Relaxed structures: I41/amd Mo2N(001) on Imm2 Cu2GeTe3(010)

4 cells of Mo2N(001) on 3 of Cu2GeTe3(010), with [100] along [100]; the film is strained by +3.8% and +0.6% in the plane and −1.5% along its normal. The learned potential PET-MAD placed the film on the substrate, for up to three pairs of terminations. DFT then relaxed up to 6 Å on each side of the interface, with the rest of the substrate held and the rest of the film rigid, and the same atoms of each slab alone.

The interface (12 Cu, 6 Ge, 48 Mo, 24 N and 18 Te atoms), relaxed in r2SCAN+rVV10:
108
Lattice="4.2799 0 0 0 17.6584 0 0 0 35.84" pbc="T T F"
Te 2.133 4.366 6.506
Te 2.133 10.252 6.506
Te 2.133 16.138 6.506
Cu 4.275 5.487 7.186
Cu 4.275 11.373 7.186
Cu 4.275 17.259 7.186
Te 4.277 1.495 8.806
Ge 2.137 3.132 8.76
Te 4.277 7.381 8.806
Ge 2.137 9.018 8.76
Te 4.277 13.268 8.806
Ge 2.137 14.904 8.76
Cu 0.002 0.016 10.886
Cu 0.002 5.902 10.886
Cu 0.002 11.789 10.886
Te 2.141 4.535 10.962
Te 2.141 10.421 10.962
Te 2.141 16.307 10.962
Te 4.279 1.64 12.817
Te 4.26 13.431 12.763
Cu 2.14 8.667 12.899
Cu 2.12 14.713 12.918
Cu 2.139 2.977 13
Te 0.001 7.279 13.108
Te 2.133 10.474 14.847
Ge 4.257 0.19 14.997
Ge 4.276 12.152 15.005
Te 2.111 16.104 15.038
Te 2.15 4.276 15.278
Ge 0.007 6.103 15.577
Cu 2.078 10.527 17.426
Cu 2.078 15.171 17.391
Cu 2.179 3.299 17.57
Te 4.214 9.053 17.647
Te 4.21 13.643 17.586
Te 4.184 0.65 17.759
N 2.043 2.7 19.429
N 2.048 11.453 19.399
N 2.04 15.907 19.404
N 2.049 6.952 19.474
Mo 4.181 11.616 19.519
Mo 4.199 2.763 19.587
Mo 4.186 7.165 19.633
Mo 4.181 16.074 19.554
Mo 2.038 0.441 19.677
Mo 2.05 9.157 19.707
Mo 2.033 13.665 19.702
Mo 2.054 4.879 19.751
Mo 4.186 0.505 21.392
Mo 4.193 4.896 21.395
Mo 4.197 9.321 21.389
Mo 4.189 13.752 21.372
Mo 2.046 2.558 21.515
Mo 2.052 11.373 21.467
N 4.191 11.416 21.547
Mo 2.049 15.839 21.476
N 4.183 2.589 21.593
Mo 2.046 6.986 21.55
N 4.189 7.008 21.626
N 4.185 15.841 21.567
Mo 2.046 0.418 23.314
Mo 2.051 4.81 23.316
Mo 2.049 9.257 23.316
Mo 2.045 13.656 23.299
N 4.184 0.433 23.474
N 4.188 4.851 23.49
N 4.185 9.265 23.471
N 4.182 13.68 23.464
Mo 4.191 2.674 23.631
Mo 4.187 7.069 23.649
Mo 4.19 11.492 23.594
Mo 4.193 15.908 23.609
Mo 2.056 2.657 25.212
Mo 2.056 7.072 25.212
Mo 2.056 11.486 25.212
Mo 2.056 15.901 25.212
N 2.034 0.433 25.381
N 2.034 4.848 25.381
N 2.034 9.263 25.381
N 2.034 13.677 25.381
Mo 4.185 0.443 25.543
Mo 4.185 4.857 25.543
Mo 4.185 9.272 25.543
Mo 4.185 13.686 25.543
N 2.039 2.594 27.251
Mo 4.183 2.566 27.341
N 2.039 7.009 27.251
Mo 4.183 6.98 27.341
N 2.039 11.423 27.251
Mo 4.183 11.395 27.341
N 2.039 15.838 27.251
Mo 4.183 15.81 27.341
Mo 2.051 0.458 27.483
Mo 2.051 4.873 27.483
Mo 2.051 9.288 27.483
Mo 2.051 13.702 27.483
Mo 4.196 0.417 29.135
Mo 4.196 4.832 29.135
Mo 4.196 9.246 29.135
Mo 4.196 13.661 29.135
Mo 2.05 2.807 29.21
Mo 2.05 7.221 29.21
Mo 2.05 11.636 29.21
Mo 2.05 16.051 29.21
N 4.189 2.572 29.467
N 4.189 6.987 29.467
N 4.189 11.402 29.467
N 4.189 15.816 29.467

The strained slab of I41/amd Mo2N(001) alone (48 Mo and 24 N atoms), relaxed in r2SCAN+rVV10:
72
Lattice="4.2799 0 0 0 17.6584 0 0 0 24" pbc="T T F"
N 1.88 2.559 6.955
N 1.879 6.973 6.955
N 1.88 11.388 6.955
N 1.879 15.803 6.955
Mo 4.02 2.644 7.184
Mo 4.019 7.059 7.183
Mo 4.019 11.475 7.184
Mo 4.019 15.889 7.184
Mo 1.881 0.349 7.313
Mo 1.881 4.764 7.313
Mo 1.881 9.178 7.313
Mo 1.881 13.592 7.313
Mo 4.021 0.384 8.923
Mo 4.021 4.798 8.923
Mo 4.021 9.212 8.923
Mo 4.021 13.627 8.923
Mo 1.878 2.502 9.07
Mo 1.878 6.916 9.07
Mo 1.878 11.329 9.07
Mo 1.878 15.745 9.07
N 4.017 2.534 9.157
N 4.018 6.949 9.157
N 4.017 11.363 9.157
N 4.018 15.778 9.157
Mo 1.879 0.34 10.886
Mo 1.879 4.754 10.886
Mo 1.879 9.169 10.886
Mo 1.879 13.583 10.886
N 4.017 0.343 11.037
N 4.017 4.757 11.037
N 4.017 9.172 11.037
N 4.017 13.586 11.037
Mo 4.015 2.571 11.208
Mo 4.015 6.986 11.208
Mo 4.015 11.4 11.207
Mo 4.015 15.815 11.208
Mo 1.88 2.57 12.782
Mo 1.88 6.985 12.782
Mo 1.88 11.399 12.782
Mo 1.88 15.814 12.782
N 1.858 0.347 12.951
N 1.858 4.761 12.951
N 1.858 9.176 12.951
N 1.858 13.591 12.951
Mo 4.009 0.356 13.113
Mo 4.009 4.77 13.113
Mo 4.009 9.185 13.113
Mo 4.009 13.599 13.113
N 1.863 2.507 14.822
N 1.863 6.922 14.822
N 1.863 11.336 14.822
N 1.863 15.751 14.822
Mo 4.008 2.479 14.911
Mo 4.008 6.894 14.911
Mo 4.008 11.308 14.911
Mo 4.008 15.723 14.911
Mo 1.876 0.372 15.053
Mo 1.876 4.786 15.053
Mo 1.876 9.201 15.053
Mo 1.876 13.615 15.053
Mo 4.02 0.33 16.705
Mo 4.02 4.745 16.705
Mo 4.02 9.159 16.705
Mo 4.02 13.574 16.705
Mo 1.874 2.72 16.78
Mo 1.874 7.135 16.78
Mo 1.874 11.549 16.78
Mo 1.874 15.964 16.78
N 4.014 2.486 17.037
N 4.014 6.9 17.037
N 4.014 11.315 17.037
N 4.014 15.729 17.037
